Relaxed crystal structures

BaBi2O4 (C2/m), relaxed in r2SCAN:
{"group": "C2/m", "cell": {"a": 20.229, "b": 4.415, "c": 6.847, "beta": 99.7}, "sites": [["Ba", "4i", 0.2459, 0, 0.2512], ["Bi", "4i", 0.09, 0, 0.8531], ["Bi", "4i", 0.4149, 0, 0.7424], ["O", "4i", 0.0936, 0, 0.1672], ["O", "4i", 0.1902, 0, 0.8618], ["O", "4i", 0.3164, 0, 0.6204], ["O", "4i", 0.4105, 0, 0.0521]]}

Cu2CdO4 (I41/a), relaxed in r2SCAN:
{"group": "I4_1/a", "origin": 2, "cell": {"a": 5.648, "c": 9.355}, "sites": [["Cu", "8c", 0, 0, 0], ["Cd", "4b", 0, 0.25, 0.625], ["O", "16f", 0.1422, 0.0284, 0.8251]]}
